Relaxed structures: Fm-3m PrH2(111) on Im-3m Fe(111)

1 cell of PrH2(111) on 1 of Fe(111), with [01-1] along [10-1]; the film is strained by +3.0% and +3.0% in the plane and −0.9% along its normal. The learned potential PET-MAD placed the film on the substrate, for up to three pairs of terminations. DFT then relaxed up to 6 Å on each side of the interface, with the rest of the substrate held and the rest of the film rigid, and the same atoms of each slab alone.

The interface (14 Fe, 8 H and 4 Pr atoms), relaxed in r2SCAN+rVV10:
26
Lattice="4.0375 0 0 -2.0188 3.4966 0 0 0 38.4" pbc="T T F"
Fe 0 2.331 7.531
Fe 0 0 8.355
Fe 2.019 1.165 9.179
Fe 0 2.331 10.003
Fe 0 0 10.827
Fe 2.019 1.165 11.652
Fe 0 2.331 12.476
Fe -2.018 3.496 13.29
Fe 2.018 1.165 14.136
Fe -0.001 2.33 14.957
Fe 2.017 3.496 15.771
Fe 2.017 1.164 16.718
Fe -0.002 2.33 17.463
Fe 2.017 3.496 18.136
H 2.016 3.495 19.875
Pr 2.017 1.164 20.238
H -0.003 2.33 21.13
H 2.023 1.165 22.725
Pr 0.004 2.33 23.515
H -2.014 3.496 24.286
H 0.007 2.331 25.881
Pr -2.012 3.494 26.699
H 2.024 1.165 27.526
H -2.011 3.489 29.172
Pr 2.029 1.164 29.869
H 0.007 2.33 30.739

The strained slab of Fm-3m PrH2(111) alone (8 H and 4 Pr atoms), relaxed in r2SCAN+rVV10:
12
Lattice="4.0375 0 0 -2.0188 3.4966 0 0 0 25.6" pbc="T T F"
H -2.008 3.491 7.278
Pr 2.031 1.159 8.18
H 0.012 2.325 8.799
H 2.029 1.161 10.475
Pr 0.009 2.328 11.234
H -2.009 3.493 12.032
H 0.007 2.33 13.611
Pr -2.012 3.494 14.429
H 2.024 1.164 15.256
H -2.011 3.488 16.902
Pr 2.029 1.164 17.599
H 0.007 2.329 18.469
